Relaxed surfaces of TeInHgBi (Cmmm)

Miller indices refer to the conventional cell with roughly a = 11.0 Å, b = 11.7 Å, c = 4.8 Å. A slab's termination, or an adsorbate's site, needn't be the most stable one. Unless it was free, the lattice is the bulk crystal's, which may come from another functional.

A (331) slab (10 Bi, 10 Hg, 10 In and 10 Te atoms), relaxed in r2SCAN+rVV10 with the first 16 atoms held:
40
Lattice="8.0613 0 0 0.4194 16.4106 0 0 0 26.4702" pbc="T T F"
Hg 1.565 0.729 11.94
Bi 5.846 8.953 11.907
Te 6.671 0.718 11.959
In 2.94 8.877 12.042
In 5.54 3.38 12.09
Bi 2.635 3.304 12.225
Te 1.81 11.538 12.173
Hg 6.916 11.528 12.191
Bi 5.846 13.107 14.245
Hg 1.565 4.883 14.279
Te 6.671 4.872 14.297
In 5.54 7.534 14.428
In 2.94 13.031 14.38
Te 1.81 15.692 14.511
Hg 6.916 15.682 14.53
Bi 2.635 7.458 14.563
Bi 5.961 0.325 7.067
Te 1.775 3.548 7.522
In 3.31 1.234 7.823
Hg 7.104 2.66 8.119
Bi 5.877 4.79 9.562
Te 6.797 12.855 9.579
Te 1.925 7.582 9.673
In 6.098 15.577 9.732
In 2.917 4.898 9.815
Hg 1.35 13.549 9.914
Bi 3.156 15.637 9.863
Hg 7.327 7.065 10.4
Hg 1.154 9.346 16.07
Bi 5.324 0.773 16.608
Hg 7.13 2.861 16.556
In 2.383 0.834 16.738
In 5.564 11.512 16.655
Te 6.556 8.828 16.797
Te 1.684 3.556 16.891
Bi 2.603 11.621 16.909
Hg 1.377 13.751 18.351
In 5.171 15.176 18.647
Te 6.706 12.862 18.948
Bi 2.52 16.086 19.404
